Relaxed structures from a DFT study of CH2N adsorbed on Mo/Si-terminated tetragonal MoSi2(110)

They can include metastable forms and reference structures, such as a clean host or a free molecule. Learned potentials proposed many of the starting structures, and made any amorphous part.

A slab (CH2Mo28NSi56), relaxed in rev-vdW-DF2 with the first 42 atoms held:
88
Lattice="12.0174 0 0 -6.0044 10.4182 0 0 0 22.5" pbc="T T F"
Si 10.746 0.245 6
Mo 8.155 0.744 6
Si 5.564 1.243 6
Si 3.021 1.733 6
Mo 0.43 2.232 6
Si 9.857 2.732 6
Si 7.314 3.222 6
Mo 4.723 3.721 6
Si 2.132 4.22 6
Si -0.411 4.71 6
Mo -3.002 5.209 6
Si 6.424 5.708 6
Si 3.881 6.198 6
Mo 1.29 6.697 6
Si -1.301 7.197 6
Si -3.844 7.686 6
Mo 5.583 8.186 6
Si 2.992 8.685 6
Si 0.449 9.175 6
Mo -2.142 9.674 6
Si -4.733 10.173 6
Mo 0 0 8.274
Si 9.426 0.499 8.274
Si 6.884 0.989 8.274
Mo 4.293 1.488 8.274
Si 1.702 1.988 8.274
Si -0.841 2.477 8.274
Mo 8.585 2.977 8.274
Si 5.994 3.476 8.274
Si 3.451 3.966 8.274
Mo 0.86 4.465 8.274
Si -1.731 4.964 8.274
Si 7.744 5.454 8.274
Mo 5.153 5.953 8.274
Si 2.562 6.452 8.274
Si 0.019 6.942 8.274
Mo -2.572 7.441 8.274
Si 6.854 7.941 8.274
Si 4.312 8.431 8.274
Mo 1.721 8.93 8.274
Si -0.871 9.429 8.274
Si -3.413 9.919 8.274
Mo 8.157 0.756 10.511
Mo 0.429 2.22 10.504
Mo 4.717 3.722 10.515
Mo -3 5.211 10.523
Si 3.892 6.2 10.542
Si -1.312 7.205 10.544
Mo 5.585 8.184 10.525
Mo -2.141 9.673 10.52
Si 10.742 0.25 10.571
Si 5.571 1.249 10.571
Si 3.023 1.728 10.562
Si 9.859 2.733 10.557
Si 7.31 3.229 10.561
Si 2.128 4.208 10.571
Si -0.413 4.699 10.573
Si 6.422 5.706 10.578
Mo 1.293 6.71 10.571
Si -3.844 7.684 10.583
Si 3.012 8.7 10.568
Si 0.437 9.195 10.568
Si -4.732 10.17 10.568
Mo 4.298 1.488 12.717
Mo 8.581 2.986 12.704
Mo 0.846 4.385 12.714
Mo 5.128 5.949 12.726
Mo -2.555 7.437 12.73
Mo 1.73 8.978 12.746
Mo -6.001 10.415 12.716
Si 9.386 0.517 12.836
Si 6.928 0.992 12.835
Si 1.691 1.966 12.795
Si -0.836 2.45 12.797
Si 5.965 3.478 12.817
Si 3.465 3.931 12.841
Si 7.765 5.459 12.834
Si 2.619 6.391 12.819
Si -0.063 6.898 12.819
Si 4.345 8.438 12.84
Si -0.898 9.446 12.834
Si -3.377 9.91 12.838
Si -1.754 4.935 12.852
Si 6.813 7.936 12.858
N 1.374 7.161 13.969
C 1.569 8.206 14.883
H 0.683 8.512 15.449
H 2.501 8.17 15.456

A slab (CH2Mo28NSi56), relaxed in rev-vdW-DF2 with the first 42 atoms held:
88
Lattice="12.0174 0 0 -6.0044 10.4182 0 0 0 22.5" pbc="T T F"
Si 10.746 0.245 6
Mo 8.155 0.744 6
Si 5.564 1.243 6
Si 3.021 1.733 6
Mo 0.43 2.232 6
Si 9.857 2.732 6
Si 7.314 3.222 6
Mo 4.723 3.721 6
Si 2.132 4.22 6
Si -0.411 4.71 6
Mo -3.002 5.209 6
Si 6.424 5.708 6
Si 3.881 6.198 6
Mo 1.29 6.697 6
Si -1.301 7.197 6
Si -3.844 7.686 6
Mo 5.583 8.186 6
Si 2.992 8.685 6
Si 0.449 9.175 6
Mo -2.142 9.674 6
Si -4.733 10.173 6
Mo 0 0 8.274
Si 9.426 0.499 8.274
Si 6.884 0.989 8.274
Mo 4.293 1.488 8.274
Si 1.702 1.988 8.274
Si -0.841 2.477 8.274
Mo 8.585 2.977 8.274
Si 5.994 3.476 8.274
Si 3.451 3.966 8.274
Mo 0.86 4.465 8.274
Si -1.731 4.964 8.274
Si 7.744 5.454 8.274
Mo 5.153 5.953 8.274
Si 2.562 6.452 8.274
Si 0.019 6.942 8.274
Mo -2.572 7.441 8.274
Si 6.854 7.941 8.274
Si 4.312 8.431 8.274
Mo 1.721 8.93 8.274
Si -0.871 9.429 8.274
Si -3.413 9.919 8.274
Mo 8.162 0.742 10.521
Mo 0.43 2.238 10.512
Mo 4.721 3.716 10.515
Mo 9.011 5.202 10.514
Mo 1.293 6.705 10.546
Si -3.853 7.687 10.546
Mo 5.588 8.183 10.506
Si 3.01 8.68 10.542
Mo -2.156 9.682 10.507
Si 10.747 0.249 10.571
Si 5.562 1.231 10.578
Si 3.024 1.734 10.57
Si 9.861 2.734 10.558
Si 7.309 3.22 10.556
Si 2.127 4.22 10.569
Si -0.413 4.721 10.581
Si 6.426 5.707 10.569
Si 3.88 6.198 10.571
Si -1.295 7.212 10.58
Si 0.425 9.177 10.621
Si -4.736 10.175 10.564
Mo 0.001 0.017 12.721
Mo 4.292 1.459 12.737
Mo 8.58 2.974 12.703
Mo 0.867 4.473 12.737
Mo 5.149 5.943 12.722
Mo -2.604 7.434 12.678
Si 9.409 0.513 12.84
Si 6.9 1.002 12.82
Si 1.676 1.986 12.808
Si -0.824 2.48 12.803
Si 5.978 3.47 12.813
Si 3.475 3.953 12.809
Si -1.784 4.949 12.842
Si 7.761 5.443 12.822
Si 2.56 6.423 12.824
Si 6.809 7.952 12.825
Si 4.332 8.453 12.803
Mo 1.775 8.985 12.75
Si -3.413 9.91 12.819
Si -0.059 6.83 12.964
Si -0.953 9.406 13.018
N 0.161 8.302 14.067
C 1.245 8.646 14.9
H 1.716 7.809 15.426
H 1.091 9.545 15.505
